Relaxed surfaces of SnMgZnO4 (P4122)

Miller indices refer to the conventional cell with roughly a = 6.1 Å, c = 8.6 Å. A slab's termination, or an adsorbate's site, needn't be the most stable one. Unless it was free, the lattice is the bulk crystal's, which may come from another functional.

A (110) slab (12 Mg, 48 O, 12 Sn and 12 Zn atoms), relaxed in r2SCAN:
84
Lattice="8.6221 0 0 0 8.6241 0 0 0 27.2562" pbc="T T F"
Zn 1.196 6.267 7.956
O 1.969 3.159 8.122
O 8.436 5.16 8.08
O 4.359 5.522 8.131
O 0.121 1.095 8.169
Mg 2.157 1.13 8.219
O 6.413 7.373 8.155
Mg 4.399 7.563 8.237
O 4.127 0.897 8.289
O 2.282 7.64 8.266
Sn 0.003 3.057 8.421
O 6.622 3.393 8.356
Sn 6.323 5.404 8.402
Zn 3.251 4.25 9.167
Zn 7.519 8.599 9.195
Sn 4.349 1.17 10.229
O 2.025 5.502 10.32
O 2.234 0.977 10.357
O 4.389 3.187 10.412
O 8.546 3.293 10.419
O 6.569 5.344 10.403
Sn 2.196 7.54 10.397
O 4.245 7.652 10.363
O 6.413 1.151 10.484
Mg 6.467 3.297 10.482
O 0.104 7.452 10.492
Mg 8.585 5.3 10.57
Zn 1.087 2.147 11.518
Zn 5.388 6.468 11.508
O 4.396 1.165 12.388
Mg 2.163 5.307 12.45
O 6.387 3.16 12.517
Mg 4.297 3.294 12.452
O 2.075 7.453 12.468
O 8.537 0.954 12.645
Sn 6.458 1.133 12.599
O 2.226 3.29 12.627
O 4.219 5.335 12.601
O 0.095 5.457 12.552
Sn 8.617 7.483 12.632
O 6.554 7.657 12.64
Zn 3.25 0.039 13.614
Zn 7.561 4.273 13.642
O 6.537 1.022 14.629
O 4.226 3.358 14.611
O 2.243 5.28 14.616
Sn 4.306 5.453 14.624
O 2.076 1.152 14.739
Sn 2.146 3.179 14.657
O 4.406 7.479 14.704
O 8.53 7.601 14.655
Mg 8.608 1.018 14.805
O 6.386 5.483 14.788
Mg 6.474 7.629 14.806
O 0.085 3.147 14.868
Zn 5.398 2.165 15.738
Zn 1.077 6.469 15.748
Mg 4.274 7.636 16.686
Mg 2.156 1.015 16.775
O 4.235 1.019 16.838
O 0.078 1.125 16.845
O 2.102 3.161 16.772
O 4.416 5.484 16.764
O 6.545 3.335 16.899
O 8.556 5.284 16.893
Sn 6.507 5.396 16.859
O 6.336 7.434 16.936
O 2.258 7.592 16.853
Sn 0.038 3.142 17.028
Zn 7.562 0.062 18.089
Zn 3.208 4.337 18.061
Sn 4.314 1.255 18.835
O 2.311 0.919 18.9
Sn 2.012 7.533 18.854
Mg 6.468 3.182 19.038
O 8.438 3.415 18.967
O 6.594 5.297 18.99
Mg 0.088 5.374 19.019
O 6.28 1.153 19.135
O 4.432 3.217 19.087
O 2.102 5.564 19.102
O 0.048 7.414 19.125
O 4.125 7.776 19.176
Zn 5.507 6.669 19.3

A (001) slab (16 Mg, 64 O, 16 Sn and 16 Zn atoms), relaxed in r2SCAN:
112
Lattice="8.6241 0 0 0 8.6241 0 0 0 31.5641" pbc="T T F"
Zn 4.412 2.213 7.936
O 5.589 0.917 8.099
O 0.984 1.271 8.127
O 5.183 5.478 8.106
O 7.553 3.126 8.16
O 3.36 7.559 8.186
Mg 0.942 3.296 8.295
O 3.113 3.37 8.297
O 1.289 5.244 8.297
Mg 5.365 7.499 8.281
O 7.411 7.753 8.341
Sn 7.642 1.149 8.35
Sn 3.21 5.588 8.355
Zn 2.097 0.038 9.177
Zn 6.444 4.387 9.178
Mg 0.99 5.327 10.339
O 7.437 0.97 10.39
O 3.305 1.164 10.399
O 5.242 3.119 10.432
O 1.119 3.281 10.365
O 3.16 5.268 10.4
O 7.579 5.431 10.432
Sn 7.495 7.453 10.359
O 5.459 7.578 10.353
Mg 5.342 0.949 10.482
Sn 3.12 3.187 10.466
O 0.972 7.467 10.455
Zn 8.618 2.148 11.511
Zn 4.328 6.471 11.511
O 7.671 7.448 12.45
O 5.339 1.136 12.503
O 3.354 3.134 12.507
Sn 5.466 3.161 12.539
Mg 7.626 5.309 12.532
O 1.034 5.448 12.46
Sn 1.154 7.47 12.529
O 1.178 0.958 12.63
Mg 3.307 0.996 12.558
O 7.479 3.278 12.635
O 5.483 5.259 12.632
O 3.176 7.597 12.632
Zn 2.141 4.325 13.639
Zn 6.487 8.602 13.624
O 3.173 1.029 14.64
O 5.476 3.346 14.621
O 7.488 5.344 14.628
O 1.162 7.659 14.613
Sn 1.152 1.14 14.707
Mg 7.62 3.308 14.709
Sn 5.467 5.45 14.709
Mg 3.311 7.618 14.706
O 7.667 1.154 14.781
O 1.032 3.165 14.78
O 3.355 5.471 14.784
O 5.351 7.474 14.776
Zn 4.312 2.158 15.785
Zn 0 6.47 15.779
O 0.957 1.159 16.78
O 7.585 3.162 16.788
O 5.269 5.466 16.783
O 3.28 7.477 16.784
O 5.448 1.032 16.936
Sn 7.469 1.138 16.855
Mg 1.001 3.305 16.858
O 1.139 5.341 16.924
Sn 3.16 5.452 16.858
Mg 5.316 7.62 16.855
O 7.46 7.658 16.943
O 3.15 3.346 16.951
Zn 2.172 0.013 17.925
Zn 6.449 4.29 17.94
O 7.453 0.947 18.932
O 1.136 3.285 18.932
O 3.134 5.27 18.934
O 5.457 7.59 18.929
Mg 5.31 0.997 19.032
Sn 3.159 3.158 19.035
Mg 1.005 5.308 19.006
Sn 7.47 7.473 19.025
O 3.278 1.136 19.105
O 5.265 3.136 19.114
O 7.597 5.449 19.061
O 0.958 7.446 19.057
Zn 8.608 2.159 20.053
Zn 4.319 6.46 20.053
O 5.357 1.119 21.132
O 3.34 3.155 21.109
Mg 7.594 5.261 21.082
O 7.695 7.431 21.132
Sn 1.192 7.499 21.098
O 1.152 0.956 21.164
Mg 3.322 1.015 21.225
Sn 5.441 3.141 21.205
O 7.477 3.266 21.211
O 5.499 5.283 21.175
O 1.007 5.476 21.165
O 3.193 7.593 21.199
Zn 6.492 0.075 22.387
Zn 2.215 4.35 22.387
Sn 1.102 1.276 23.209
O 5.525 3.441 23.224
Sn 5.294 5.461 23.214
O 3.023 0.932 23.267
Mg 7.571 3.187 23.283
Mg 3.37 7.608 23.269
O 1.199 7.682 23.267
O 0.952 3.247 23.379
O 3.328 5.583 23.437
O 5.383 7.439 23.405
O 7.753 1.166 23.458
O 7.347 5.229 23.465
Zn 8.524 6.525 23.629

A (103) slab (16 Mg, 64 O, 16 Sn and 16 Zn atoms), relaxed in r2SCAN with the first 44 atoms held:
112
Lattice="6.0982 0 0 0 20.2245 0 0 0 24.7295" pbc="T T F"
Sn 0 0.55 10.44
Mg 3.049 0.557 10.437
Sn 4.472 5.514 10.483
Sn 0 10.478 10.527
Mg 3.049 10.471 10.53
Mg 1.634 15.626 10.483
Zn 1.522 7.35 10.809
Zn 4.576 17.467 10.807
O 4.587 9.224 11.034
O 1.501 19.399 10.998
O 4.597 19.468 11.145
O 3.122 4.179 11.196
O 5.954 4.19 11.197
O 1.511 9.288 11.17
O 0.145 14.26 11.217
O 2.977 14.267 11.207
Mg 4.464 2.755 11.783
Sn 1.626 12.868 11.783
O 0.145 11.476 12.35
O 3.122 1.332 12.371
O 5.954 1.32 12.37
O 4.597 6.267 12.422
O 2.977 11.469 12.36
O 1.511 16.447 12.396
O 4.587 16.511 12.532
O 1.501 6.336 12.568
Zn 4.576 8.269 12.759
Zn 1.522 18.385 12.757
Sn 0 15.258 13.04
Mg 3.049 15.265 13.036
Sn 0 4.961 13.127
Mg 3.049 4.954 13.13
Mg 1.634 10.11 13.083
Sn 4.472 20.222 13.083
Zn 1.522 1.834 13.409
Zn 4.576 11.95 13.407
O 4.587 3.708 13.634
O 1.501 13.883 13.598
O 4.597 13.952 13.745
O 1.511 3.772 13.77
O 0.145 8.744 13.816
O 2.977 8.751 13.807
O 3.122 18.887 13.795
O 5.954 18.899 13.796
O 3.189 2.007 7.016
O 2.988 12.204 7.047
O 1.538 7.189 7.2
O 4.592 17.217 7.241
O 4.615 7.094 7.376
O 1.489 17.236 7.445
Sn 4.364 11.072 7.837
Mg 1.865 1.014 7.879
Sn 0.064 6.009 7.907
Mg 3.01 5.998 7.874
Zn 1.517 8.905 7.889
Mg 3.103 16.048 7.948
Zn 4.617 18.989 7.909
Sn 6.035 16.039 7.987
Zn 4.129 2.818 8.314
O 1.487 4.696 8.343
Zn 1.941 12.97 8.394
O 4.595 14.731 8.422
O 5.956 9.774 8.502
O 1.519 14.796 8.489
O 0.188 19.812 8.528
O 4.574 4.685 8.56
O 3.137 9.652 8.58
O 2.992 19.729 8.592
Mg 4.481 8.207 9.132
Sn 1.616 18.361 9.175
O 1.505 1.741 9.729
O 4.601 11.804 9.749
O 3.115 6.853 9.776
O 5.961 6.854 9.798
O 0.138 16.99 9.804
O 2.981 16.98 9.781
O 4.581 1.788 9.942
O 1.523 11.847 9.947
Zn 1.5 3.741 10.093
Zn 4.601 13.832 10.176
Sn 1.581 7.404 14.421
Mg 4.509 17.5 14.442
O 4.564 0.789 15.042
O 2.925 5.928 14.991
O 0.126 5.966 14.954
O 3.186 15.997 15.007
O 5.945 16.049 14.96
O 1.516 0.801 15.14
O 1.555 10.955 15.055
O 4.597 11.027 15.133
Zn 4.485 2.792 15.43
Zn 1.544 12.857 15.548
Zn 4.543 6.766 15.602
Mg 3.126 9.681 15.582
Mg 1.56 4.584 15.673
Sn 4.522 14.618 15.679
Zn 1.543 16.719 15.655
Mg 2.989 19.599 15.654
Sn 0.035 9.739 15.865
Sn 6.054 19.641 15.896
O 1.575 8.429 16.15
O 4.512 18.486 16.195
O 0.017 3.446 16.325
O 4.584 8.484 16.253
O 1.516 18.454 16.267
O 6.021 13.572 16.424
O 2.824 3.187 16.486
O 3.231 13.339 16.471
Sn 1.273 2.019 16.758
Mg 4.774 12.103 16.865
O 0.307 0.563 17.576
O 5.892 10.725 17.57

A (211) slab (16 Mg, 64 O, 16 Sn and 16 Zn atoms), relaxed in r2SCAN with the first 42 atoms held:
112
Lattice="10.5607 0 0 -3.518 11.6764 0 0 0 24.5405" pbc="T T F"
O 2.694 4.769 10.407
O 0.961 10.668 10.454
Zn 1.761 1.328 10.639
Zn -0.001 7.165 10.645
Mg 4.463 3.792 10.92
Mg 3.521 6.578 10.873
Sn -2.58 9.625 10.923
Mg -0.944 3.64 11.014
Sn 2.582 9.483 11.01
Sn 5.279 0.85 11.054
Zn 8.798 0.263 11.291
Zn 7.042 6.107 11.293
O 6.091 2.644 11.538
O 4.348 8.473 11.459
O 5.177 5.567 11.636
O 3.372 11.339 11.634
O 0.826 2.739 11.65
O -0.017 5.445 11.723
O -0.959 8.592 11.726
O -1.739 11.317 11.659
Sn 1.76 4.459 12.18
Mg 0.001 10.407 12.36
O 2.693 6.238 12.828
O 4.468 0.466 12.872
O 8.903 3.471 12.92
O 3.537 3.603 12.851
O 7.191 9.337 12.86
O 1.741 9.369 12.852
O 9.733 0.523 13.007
O 8 6.422 13.055
Zn 7.038 2.919 13.245
Zn 5.282 8.759 13.239
Mg -0.001 2.332 13.474
Sn 4.459 5.379 13.524
Mg -2.576 11.223 13.52
Sn -0.939 5.237 13.611
Mg 2.578 11.07 13.614
Sn -1.76 8.281 13.654
Zn 3.521 1.861 13.893
Zn 1.759 7.694 13.891
O 0.827 4.228 14.059
O -0.949 10.075 14.138
Mg 0.275 7.29 7.42
O 3.75 0.348 7.604
O 2.758 3.255 7.571
O 1.796 6.247 7.644
O 1.015 8.969 7.707
O 8.976 0.314 7.75
O 7.193 6.125 7.75
O 8.151 3.192 7.869
O 6.335 9.083 7.906
Sn 4.129 2.111 8.336
Mg 7.079 10.894 8.343
Zn 5.463 5.573 8.375
Mg 2.588 7.912 8.379
Mg 7.852 7.942 8.407
Zn 3.765 11.548 8.437
Sn 9.713 2.022 8.511
Sn 8.681 5.028 8.499
Zn 1.872 4.603 8.566
Zn 0.079 10.384 8.566
O -0.997 6.848 8.792
O 0.796 1.012 8.933
O 5.272 3.773 8.988
O -0.124 3.978 8.969
O 4.357 7.01 9.027
O -1.821 9.754 9.013
O 6.041 1.175 9.12
O 3.524 9.712 9.111
Sn 5.308 8.742 9.558
Mg 7.012 2.904 9.701
O 3.644 1.913 10.335
O 8.756 1.944 10.299
O 7.953 4.675 10.327
O 1.865 7.713 10.326
O 7.057 7.829 10.32
O 6.21 10.493 10.297
O 1.679 1.337 14.216
O -0.148 7.083 14.234
O 5.31 7.063 14.248
O 4.354 10.182 14.216
O 7.027 1.211 14.261
O 6.099 4.339 14.288
Sn 8.836 0.215 14.81
Mg 7.02 6.151 15.01
O 9.768 1.96 15.457
O 3.619 5.043 15.479
O 8.774 5.135 15.498
O 7.994 7.873 15.502
O 7.081 11.068 15.486
O 1.837 10.895 15.638
O 4.498 2.181 15.693
O 2.726 7.959 15.66
Zn 1.677 4.463 15.907
Zn -0.113 10.339 15.95
Sn 6.125 1.02 16.098
Zn 8.617 3.328 16.107
Mg 4.548 7.045 16.126
Mg 3.652 9.773 16.068
Sn 1.207 1.162 16.175
Sn 5.284 3.997 16.16
Mg -0.897 6.879 16.203
Zn 6.801 9.26 16.201
O 4.257 11.673 16.59
O 5.947 5.735 16.728
O 6.854 2.819 16.808
O 0.767 5.922 16.844
O 5.139 8.755 16.799
O -0.051 8.593 16.869
O 1.49 2.911 16.955
O -1.06 11.607 16.987
Sn 1.611 7.64 17.33

A (101) slab (12 Mg, 48 O, 12 Sn and 12 Zn atoms), relaxed in r2SCAN with the first 34 atoms held:
84
Lattice="6.0982 0 0 0 10.5607 0 0 0 29.2562" pbc="T T F"
Zn 1.522 1.757 11.518
Zn 4.576 7.04 11.514
Mg 1.634 5.279 12.139
Sn 4.472 10.559 12.139
Zn 4.576 3.517 12.763
Zn 1.522 8.8 12.759
O 0.145 4.451 13.45
O 2.977 4.452 13.438
O 1.511 6.935 13.399
O 3.122 9.748 13.416
O 5.954 9.758 13.411
O 4.597 1.609 13.455
O 1.501 1.741 13.548
O 4.587 7.058 13.486
Sn 0 6.217 14.545
Mg 3.049 6.221 14.539
Sn 1.626 3.518 14.628
Mg 4.464 8.798 14.628
Sn 0 0.819 14.711
Mg 3.049 0.815 14.718
O 1.501 5.295 15.708
O 0.145 2.585 15.807
O 2.977 2.584 15.819
O 4.597 5.427 15.802
O 3.122 7.849 15.84
O 5.954 7.838 15.845
O 4.587 10.539 15.77
O 1.511 0.101 15.857
Zn 4.576 3.519 16.493
Zn 1.522 8.797 16.497
Mg 1.634 1.757 17.117
Sn 4.472 7.038 17.117
Zn 1.522 5.279 17.738
Zn 4.576 10.556 17.742
Sn 4.513 3.492 7.032
Zn 1.542 1.82 8.287
Zn 4.568 7.001 8.315
O 3.169 2.754 8.393
O 5.958 2.752 8.398
O 4.605 5.092 8.41
O 1.513 0.003 8.515
O 0.076 7.93 8.542
O 3.015 7.959 8.501
O 4.586 0.07 8.637
O 1.505 5.246 8.663
Sn 0.008 9.729 9.533
Mg 3.039 9.726 9.48
Sn 1.61 7.047 9.598
Mg 4.494 1.773 9.667
Sn 0.018 4.373 9.734
Mg 3.048 4.369 9.714
O 1.497 8.811 10.721
O 4.594 3.522 10.774
O 2.988 6.118 10.835
O 4.598 8.944 10.849
O 3.122 0.844 10.874
O 5.967 0.813 10.9
O 1.523 3.593 10.871
O 0.124 6.108 10.861
O 0.116 0.91 18.408
O 2.981 0.884 18.403
O 1.507 3.419 18.38
O 3.103 6.249 18.398
O 5.983 6.273 18.361
O 4.575 8.685 18.437
O 4.59 3.552 18.463
O 1.473 8.781 18.615
Sn 1.584 0.056 19.58
Mg 3.074 2.701 19.639
Sn 6.081 2.735 19.621
Mg 4.473 5.267 19.715
Mg 3.052 7.843 19.678
Sn 6.04 7.839 19.696
O 1.496 1.754 20.618
O 4.592 1.867 20.686
O 3.058 4.359 20.75
O 6.019 4.436 20.726
O 4.552 7.064 20.693
Zn 4.57 0.065 20.893
O 0.13 9.614 20.916
O 2.94 9.642 20.899
Zn 1.529 5.262 21.015
O 1.489 7.184 20.964
Mg 1.585 8.815 21.927

A (112) slab (16 Mg, 64 O, 16 Sn and 16 Zn atoms), relaxed in r2SCAN:
112
Lattice="8.6241 0 0 0 12.1949 0 0 0 26.707" pbc="T T F"
O 1.148 0.325 7.168
O 1.066 3.62 7.158
O 4.949 0.74 7.338
Mg 7.856 3.719 7.441
O 5.68 3.77 7.422
Sn 2.938 0.791 7.551
Zn 8.593 0.652 8.686
Sn 5.467 2.187 8.735
Zn 2.041 3.848 8.676
O 7.492 2.29 8.813
Sn 5.391 5.162 8.839
O 7.427 5.259 8.773
O 3.396 5.362 8.791
O 3.415 8.324 8.794
O 7.286 8.425 8.775
O 7.356 11.377 8.821
O 3.337 2.229 8.915
O 3.353 11.526 8.908
Mg 5.393 11.53 8.925
Mg 5.355 8.411 9.063
Zn 8.286 6.903 9.197
Zn 2.472 9.9 9.195
Sn 3.133 6.848 10.149
O 5.288 6.757 10.144
O 5.504 3.719 10.239
Sn 7.526 9.92 10.159
O 5.433 9.966 10.212
O 5.353 0.823 10.251
Mg 7.612 3.771 10.305
O 1.012 3.83 10.446
O 1.134 6.868 10.384
O 0.997 9.9 10.416
O 1.206 0.735 10.466
Mg 3.369 0.756 10.49
O 7.594 8.505 11.709
Zn 6.494 0.746 11.84
Sn 1.158 2.334 11.785
O 7.589 5.227 11.843
Mg 1.012 5.363 11.796
O 3.156 5.464 11.768
O 3.162 8.215 11.769
Zn 4.311 9.911 11.846
O 7.678 11.301 11.789
O 3.171 2.207 11.924
O 7.678 2.389 11.893
Zn 4.316 3.788 11.864
Zn 6.512 6.874 11.862
Mg 1.003 8.341 11.877
Sn 1.134 11.402 11.896
O 3.166 11.508 11.91
O 1.156 0.794 13.242
O 1.152 6.836 13.238
O 1.031 9.892 13.245
O 0.97 3.808 13.275
Sn 3.181 6.81 13.348
Mg 7.586 9.853 13.297
Mg 3.274 0.811 13.41
Sn 7.493 3.854 13.359
O 5.282 6.855 13.432
O 5.343 0.771 13.462
O 5.464 3.828 13.469
O 5.468 9.869 13.465
Mg 5.315 2.323 14.83
Zn 2.2 3.79 14.845
Zn 0.004 6.875 14.843
O 3.366 8.275 14.814
O 7.483 8.457 14.783
O 7.478 11.351 14.797
Sn 5.446 11.457 14.811
Zn 8.623 0.753 14.861
O 7.474 2.448 14.938
O 7.468 5.2 14.939
Mg 5.324 5.3 14.911
O 3.277 5.437 14.864
Sn 5.47 8.329 14.922
Zn 2.182 9.918 14.867
O 3.366 11.557 14.918
O 3.282 2.159 14.998
O 5.518 9.929 16.241
Mg 7.681 9.908 16.217
O 5.309 0.763 16.291
O 5.446 3.796 16.323
O 5.324 6.834 16.261
Mg 3.3 6.893 16.402
O 1.121 0.698 16.495
Sn 3.214 0.744 16.548
O 1.192 6.945 16.468
O 1.041 9.841 16.456
Sn 7.445 3.816 16.558
O 0.976 3.907 16.563
Zn 6.784 0.764 17.512
Zn 3.974 3.761 17.51
Mg 1.043 2.252 17.644
O 7.649 8.435 17.792
Mg 1.08 11.328 17.782
O 7.665 11.333 17.799
O 2.974 2.238 17.932
O 7.727 2.339 17.913
O 7.708 5.302 17.916
O 3.115 5.405 17.934
Sn 1.079 5.502 17.868
O 3.18 8.374 17.894
O 3.044 11.482 17.886
Zn 6.353 6.815 18.031
Sn 1.155 8.477 17.972
Zn 4.281 10.012 18.021
Sn 7.251 9.872 19.156
O 1.368 6.894 19.285
Mg 3.544 6.944 19.266
O 0.637 9.924 19.369
O 5.378 7.043 19.549
O 5.461 10.338 19.539

A (102) slab (12 Mg, 48 O, 12 Sn and 12 Zn atoms), relaxed in r2SCAN with the first 36 atoms held:
84
Lattice="6.0982 0 0 0 14.9362 0 0 0 24.8807" pbc="T T F"
O 1.501 1.313 10.531
O 4.597 1.407 10.663
Mg 4.464 4.976 10.68
O 4.597 8.545 10.697
Zn 4.576 10.575 10.682
Mg 1.634 12.444 10.68
Zn 4.576 14.313 10.679
O 1.501 8.639 10.83
O 3.122 3.677 11.507
O 5.954 3.665 11.508
Sn 0 7.382 11.619
Mg 3.049 7.376 11.624
O 0.145 11.227 11.64
O 2.977 11.232 11.629
O 4.587 6.236 12.337
Zn 1.522 0.621 12.439
Sn 4.472 2.486 12.44
Zn 1.522 4.351 12.442
Sn 1.626 9.954 12.44
O 1.511 13.586 12.421
O 1.511 6.323 12.46
O 4.587 13.673 12.544
O 0.145 8.682 13.241
O 2.977 8.677 13.251
Sn 0 12.527 13.262
Mg 3.049 12.533 13.257
O 3.122 1.296 13.374
O 5.954 1.307 13.373
O 1.501 11.27 14.051
O 4.597 3.566 14.218
Zn 4.576 5.596 14.202
Mg 1.634 7.465 14.2
Zn 4.576 9.333 14.199
O 4.597 11.363 14.183
Mg 4.464 14.933 14.2
O 1.501 3.659 14.35
O 4.61 13.326 7.114
O 1.537 13.542 7.375
Mg 4.496 9.752 7.465
Zn 4.585 0.275 7.573
O 5.893 8.527 7.919
O 3.095 8.567 7.949
O 3.073 1.181 8.117
Sn 0.01 12.483 8.121
Mg 3.078 12.497 8.128
O 0.065 1.125 8.175
O 1.494 11.186 8.711
O 4.584 11.186 8.701
Sn 1.643 0.058 8.882
Sn 4.491 7.486 8.935
Zn 1.438 9.2 8.86
O 1.52 3.647 8.954
O 4.599 3.766 9.105
Zn 1.527 5.414 9.333
Mg 3.081 2.598 9.586
Sn 6.074 2.581 9.649
O 3.142 6.316 9.835
O 5.955 6.32 9.831
O 0.147 13.6 9.784
O 2.975 13.628 9.752
O 5.946 13.697 14.948
Mg 3.074 2.366 15.098
Sn 6.072 2.355 15.12
O 0.131 6.221 15.101
O 2.987 6.236 15.125
O 3.217 13.594 15.104
Zn 1.526 14.238 15.604
O 4.574 1.318 15.82
Sn 1.61 5.028 15.955
O 1.479 8.677 16.016
O 4.571 8.661 16.005
O 1.522 1.303 16.065
Zn 1.447 10.755 16.116
Sn 4.474 12.177 16.081
Sn 6.045 7.559 16.708
Mg 3.072 7.601 16.76
O 0.166 3.691 16.868
O 2.973 3.73 16.887
O 0.039 11.739 16.948
O 3.027 11.306 16.988
Zn 4.603 4.709 17.232
Mg 1.627 2.522 17.528
O 1.487 6.397 17.461
O 4.592 6.519 17.664

A (103) slab (16 Mg, 64 O, 16 Sn and 16 Zn atoms), relaxed in r2SCAN with the first 44 atoms held:
112
Lattice="6.0982 0 0 0 20.2245 0 0 0 24.7392" pbc="T T F"
Sn 0 0.55 10.45
Mg 3.049 0.557 10.446
Sn 4.472 5.514 10.493
Sn 0 10.478 10.537
Mg 3.049 10.471 10.54
Mg 1.634 15.626 10.493
Zn 1.522 7.35 10.819
Zn 4.576 17.467 10.817
O 4.587 9.224 11.044
O 1.501 19.399 11.008
O 3.122 4.179 11.205
O 5.954 4.19 11.206
O 1.511 9.288 11.18
O 0.145 14.26 11.226
O 2.977 14.267 11.217
O 4.597 19.468 11.155
Mg 4.464 2.755 11.793
Sn 1.626 12.868 11.793
O 3.122 1.332 12.381
O 5.954 1.32 12.38
O 4.597 6.267 12.431
O 0.145 11.476 12.36
O 2.977 11.469 12.369
O 1.511 16.447 12.406
O 4.587 16.511 12.542
O 1.501 6.336 12.578
Zn 4.576 8.269 12.769
Zn 1.522 18.385 12.767
Sn 0 15.258 13.049
Mg 3.049 15.265 13.046
Sn 0 4.961 13.136
Mg 3.049 4.954 13.14
Mg 1.634 10.11 13.093
Sn 4.472 20.222 13.093
Zn 1.522 1.834 13.419
Zn 4.576 11.95 13.417
O 4.587 3.708 13.644
O 1.501 13.883 13.608
O 1.511 3.772 13.78
O 0.145 8.744 13.826
O 2.977 8.751 13.816
O 4.597 13.952 13.754
O 3.122 18.887 13.805
O 5.954 18.899 13.806
O 6.047 1.925 7.038
O 2.98 12.201 7.06
O 1.552 7.189 7.209
O 4.568 17.225 7.255
O 4.618 7.092 7.386
O 1.473 17.235 7.451
Sn 4.364 11.074 7.845
Mg 1.348 0.981 7.859
Sn 0.076 6.017 7.915
Mg 3.022 5.991 7.89
Zn 1.52 8.908 7.899
Mg 3.086 16.046 7.947
Zn 4.517 19.009 7.898
Sn 6.017 16.049 8.005
Zn 5.134 2.813 8.313
O 1.502 4.7 8.359
Zn 1.937 12.975 8.405
O 4.58 14.737 8.433
O 5.956 9.769 8.514
O 1.51 14.8 8.501
O 2.868 19.838 8.454
O 4.612 4.668 8.561
O 3.139 9.653 8.59
O 0.091 19.7 8.631
Mg 4.485 8.21 9.139
Sn 1.6 18.367 9.175
O 1.501 1.738 9.743
O 3.12 6.849 9.782
O 5.964 6.856 9.807
O 4.602 11.805 9.758
O 0.142 16.969 9.828
O 2.982 17.011 9.777
O 4.588 1.79 9.938
O 1.523 11.848 9.957
Zn 1.54 3.74 10.107
Zn 4.603 13.83 10.184
Sn 1.578 7.404 14.432
Mg 4.452 17.513 14.479
O 0.134 5.93 14.988
O 2.935 5.962 14.968
O 3.179 15.997 15.037
O 5.926 16.055 14.968
O 4.664 0.794 15.072
O 1.556 10.955 15.064
O 4.6 11.029 15.145
O 1.474 0.833 15.174
Zn 4.757 2.812 15.46
Zn 4.553 6.763 15.612
Mg 3.128 9.678 15.59
Zn 1.543 12.848 15.565
Mg 1.64 4.569 15.674
Sn 4.52 14.611 15.689
Zn 1.518 16.688 15.672
Sn 0.072 19.625 15.692
Sn 0.037 9.74 15.878
Mg 3.089 19.661 16.131
O 1.574 8.431 16.16
O 4.661 18.51 16.249
O 3.107 3.384 16.325
O 4.587 8.484 16.262
O 1.543 18.431 16.271
O 6.023 13.574 16.437
O 0.301 3.256 16.505
O 3.23 13.336 16.485
Sn 1.8 2.027 16.855
Mg 4.775 12.1 16.881
O 5.899 10.728 17.583
O 2.496 0.513 17.734

A (210) slab (16 Mg, 64 O, 16 Sn and 16 Zn atoms), relaxed in r2SCAN:
112
Lattice="8.6221 0 0 0 13.6359 0 0 0 26.5987" pbc="T T F"
O 4.565 11.529 7.733
O 8.382 11.787 7.723
Zn 3.433 12.852 7.831
Mg 6.445 11.938 8.03
O 2.068 6.907 8.285
O 6.548 0.155 8.445
O 2.058 0.199 8.454
Mg 8.482 13.619 8.501
O 6.874 6.99 8.571
Sn 0.244 6.981 8.765
Zn 0.681 10.659 8.807
O 4.146 2.265 9.116
O 4.451 8.89 9.194
O 0.186 1.881 9.287
Sn 2.157 2.057 9.306
Sn 6.388 8.831 9.43
O 8.513 8.914 9.36
Mg 4.271 10.849 9.623
Zn 5.442 0.742 9.796
O 2.235 4.033 9.79
Zn 3.219 7.522 9.784
O 6.405 10.816 9.769
O 2.208 10.955 9.936
Sn 4.267 4.121 9.974
O 6.269 4.151 10.076
O 4.362 6.054 10.506
Mg 2.126 12.913 10.537
O 4.202 12.878 10.504
O 0.088 12.994 10.529
Mg 6.508 6.107 10.595
O 8.597 6.214 10.592
O 2.079 1.271 11.191
Sn 8.567 1.259 11.25
Zn 7.541 11.572 11.243
Zn 1.082 4.75 11.3
O 6.552 8.079 11.274
O 2.055 8.226 11.314
O 6.518 1.453 11.384
Mg 8.586 8.129 11.433
Sn 2.165 10.169 11.845
O 4.237 10.339 11.846
O 4.354 3.516 11.941
O 8.546 3.253 11.965
Sn 6.47 3.458 12.012
O 0.091 10.131 12.083
O 6.382 5.419 12.539
O 2.258 12.167 12.49
Sn 4.352 12.331 12.462
Mg 4.327 5.588 12.581
Zn 3.226 2.019 12.683
O 2.247 5.476 12.699
Zn 5.374 8.863 12.661
O 6.405 12.3 12.726
O 4.408 0.569 13.247
O 8.531 0.729 13.221
Mg 2.155 7.45 13.211
Mg 6.466 0.731 13.388
O 4.22 7.452 13.378
O 0.097 7.613 13.352
O 6.558 2.705 13.9
Zn 7.537 6.163 13.916
O 2.094 9.517 13.872
Zn 1.063 12.954 13.938
Mg 0.016 2.594 14.017
O 2.071 2.762 14.06
Sn 0.041 9.487 14.136
O 6.569 9.65 14.109
O 4.402 11.686 14.516
Sn 2.159 4.723 14.586
O 4.235 4.929 14.633
O 0.043 4.666 14.658
O 8.548 11.479 14.753
Sn 6.476 11.648 14.754
Mg 4.275 0.053 15.166
O 2.207 6.729 15.215
O 2.241 0.103 15.325
Zn 5.393 3.431 15.299
Sn 4.256 6.922 15.349
O 6.366 13.591 15.285
O 6.39 6.91 15.407
Zn 3.23 10.246 15.356
O 4.286 1.968 16.006
Mg 2.197 2.075 16.004
O 0.051 2.128 16.093
O 4.399 8.824 16.07
Mg 6.437 8.904 16.061
O 8.513 8.94 16.095
O 1.958 4.03 16.523
Sn 8.578 4.06 16.625
O 6.519 10.862 16.663
Zn 7.53 0.66 16.815
O 6.546 4.148 16.809
Zn 1.131 7.439 16.803
O 2.094 11.001 16.829
Mg 8.582 10.969 16.975
O 4.202 12.903 17.239
Sn 2.077 12.986 17.169
Sn 6.468 6.125 17.293
O 4.497 6.301 17.311
O 0.14 12.927 17.405
O 8.457 5.917 17.483
Sn 4.555 1.201 17.834
Zn 4.992 11.159 17.792
O 2.563 1.192 18.027
O 6.369 7.982 18.145
Mg 4.171 8.198 18.097
O 2.237 8.027 18.154
O 6.379 1.274 18.314
Mg 2.134 9.879 18.569
Zn 7.744 8.966 18.768
O 4.071 10.031 18.875
O 0.254 10.289 18.865
